Relaxed structures: Ta3WC4

In Ta3WC4, a fraction x of the Ta atoms was replaced by Hf. Every composition used one cell of 16 atoms with 6 of these sites, and the atoms and the lattice relaxed.

Ta3WC4 (C2/m), relaxed in r2SCAN:
{"group": "C2/m", "cell": {"a": 5.436, "b": 3.139, "c": 10.392, "beta": 100.06}, "sites": [["C", "4i", 0.1243, 0.5, 0.8728], ["C", "4i", 0.1262, 0, 0.3787], ["Ta", "2a", 0, 0, 0], ["Ta", "4i", 0.2493, 0, 0.7478], ["W", "2d", 0, 0.5, 0.5]]}

Ta3WC4 (C2/m), relaxed in PBEsol:
{"group": "C2/m", "cell": {"a": 5.409, "b": 3.123, "c": 10.343, "beta": 100.06}, "sites": [["C", "4i", 0.1243, 0.5, 0.8729], ["C", "4i", 0.1262, 0, 0.3789], ["Ta", "2a", 0, 0, 0], ["Ta", "4i", 0.2493, 0, 0.7479], ["W", "2d", 0, 0.5, 0.5]]}

Ta3WC4 (C2/m), relaxed in HSE06:
{"group": "C2/m", "cell": {"a": 5.417, "b": 3.128, "c": 10.358, "beta": 100.06}, "sites": [["C", "4i", 0.1242, 0.5, 0.8726], ["C", "4i", 0.1262, 0, 0.3789], ["Ta", "2a", 0, 0, 0], ["Ta", "4i", 0.2492, 0, 0.7476], ["W", "2d", 0, 0.5, 0.5]]}

HfTa2WC4 (P2/m), unstable to distortion according to a learned potential, relaxed in PBEsol:
{"group": "P2/m", "cell": {"a": 5.453, "b": 3.148, "c": 10.422, "beta": 100.08}, "sites": [["C", "2m", 0.1306, 0, 0.3805], ["C", "2m", 0.3715, 0, 0.1259], ["C", "2n", 0.1213, 0.5, 0.8757], ["C", "2n", 0.3767, 0.5, 0.6184], ["Hf", "2m", 0.2492, 0, 0.7468], ["Ta", "1a", 0, 0, 0], ["Ta", "1e", 0.5, 0.5, 0], ["Ta", "2n", 0.2506, 0.5, 0.2521], ["W", "1f", 0, 0.5, 0.5], ["W", "1g", 0.5, 0, 0.5]]}

HfTa2WC4 (P2/m), unstable to distortion according to a learned potential, relaxed in HSE06:
{"group": "P2/m", "cell": {"a": 5.466, "b": 3.154, "c": 10.451, "beta": 100.08}, "sites": [["C", "2m", 0.131, 0, 0.3806], ["C", "2m", 0.3713, 0, 0.1261], ["C", "2n", 0.1209, 0.5, 0.8756], ["C", "2n", 0.3771, 0.5, 0.6184], ["Hf", "2m", 0.2491, 0, 0.7463], ["Ta", "1a", 0, 0, 0], ["Ta", "1e", 0.5, 0.5, 0], ["Ta", "2n", 0.2508, 0.5, 0.2527], ["W", "1f", 0, 0.5, 0.5], ["W", "1g", 0.5, 0, 0.5]]}

Hf3Ta3W2C8 (P2/m), relaxed in PBEsol:
{"group": "P2/m", "cell": {"a": 5.476, "b": 3.165, "c": 10.459, "beta": 100.16}, "sites": [["C", "2m", 0.1313, 0, 0.3817], ["C", "2m", 0.3758, 0, 0.1279], ["C", "2n", 0.1243, 0.5, 0.8721], ["C", "2n", 0.3775, 0.5, 0.6174], ["Hf", "1a", 0, 0, 0], ["Hf", "2m", 0.2489, 0, 0.7434], ["Ta", "1e", 0.5, 0.5, 0], ["Ta", "2n", 0.2508, 0.5, 0.2533], ["W", "1f", 0, 0.5, 0.5], ["W", "1g", 0.5, 0, 0.5]]}

Hf3Ta3W2C8 (P2/m), relaxed in HSE06:
{"group": "P2/m", "cell": {"a": 5.493, "b": 3.175, "c": 10.485, "beta": 100.17}, "sites": [["C", "2m", 0.132, 0, 0.382], ["C", "2m", 0.3759, 0, 0.1282], ["C", "2n", 0.1244, 0.5, 0.8719], ["C", "2n", 0.3781, 0.5, 0.6172], ["Hf", "1a", 0, 0, 0], ["Hf", "2m", 0.2488, 0, 0.7425], ["Ta", "1e", 0.5, 0.5, 0], ["Ta", "2n", 0.2512, 0.5, 0.2538], ["W", "1f", 0, 0.5, 0.5], ["W", "1g", 0.5, 0, 0.5]]}

Hf5TaW2C8 (P2/m), relaxed in PBEsol:
{"group": "P2/m", "cell": {"a": 5.524, "b": 3.187, "c": 10.573, "beta": 100.05}, "sites": [["C", "2m", 0.1288, 0, 0.385], ["C", "2m", 0.3794, 0, 0.124], ["C", "2n", 0.1302, 0.5, 0.8742], ["C", "2n", 0.3725, 0.5, 0.615], ["Hf", "1a", 0, 0, 0], ["Hf", "2m", 0.2488, 0, 0.744], ["Hf", "2n", 0.2512, 0.5, 0.2541], ["Ta", "1e", 0.5, 0.5, 0], ["W", "1f", 0, 0.5, 0.5], ["W", "1g", 0.5, 0, 0.5]]}

Hf5TaW2C8 (P2/m), relaxed in HSE06:
{"group": "P2/m", "cell": {"a": 5.55, "b": 3.201, "c": 10.606, "beta": 100.08}, "sites": [["C", "2m", 0.1291, 0, 0.3856], ["C", "2m", 0.3799, 0, 0.1238], ["C", "2n", 0.1309, 0.5, 0.8743], ["C", "2n", 0.3723, 0.5, 0.6144], ["Hf", "1a", 0, 0, 0], ["Hf", "2m", 0.2484, 0, 0.7431], ["Hf", "2n", 0.2516, 0.5, 0.255], ["Ta", "1e", 0.5, 0.5, 0], ["W", "1f", 0, 0.5, 0.5], ["W", "1g", 0.5, 0, 0.5]]}

Hf3WC4 (C2/m), relaxed in r2SCAN:
{"group": "C2/m", "cell": {"a": 5.587, "b": 3.226, "c": 10.689, "beta": 100.05}, "sites": [["C", "4i", 0.1238, 0.5, 0.8713], ["C", "4i", 0.1286, 0, 0.3855], ["Hf", "2a", 0, 0, 0], ["Hf", "4i", 0.2479, 0, 0.7438], ["W", "2d", 0, 0.5, 0.5]]}

Hf3WC4 (C2/m), relaxed in PBEsol:
{"group": "C2/m", "cell": {"a": 5.551, "b": 3.205, "c": 10.627, "beta": 100.03}, "sites": [["C", "4i", 0.1238, 0.5, 0.8713], ["C", "4i", 0.1287, 0, 0.3857], ["Hf", "2a", 0, 0, 0], ["Hf", "4i", 0.248, 0, 0.7439], ["W", "2d", 0, 0.5, 0.5]]}

Hf3WC4 (C2/m), relaxed in HSE06:
{"group": "C2/m", "cell": {"a": 5.579, "b": 3.221, "c": 10.675, "beta": 100.06}, "sites": [["C", "4i", 0.1237, 0.5, 0.8712], ["C", "4i", 0.1288, 0, 0.3861], ["Hf", "2a", 0, 0, 0], ["Hf", "4i", 0.2476, 0, 0.7432], ["W", "2d", 0, 0.5, 0.5]]}
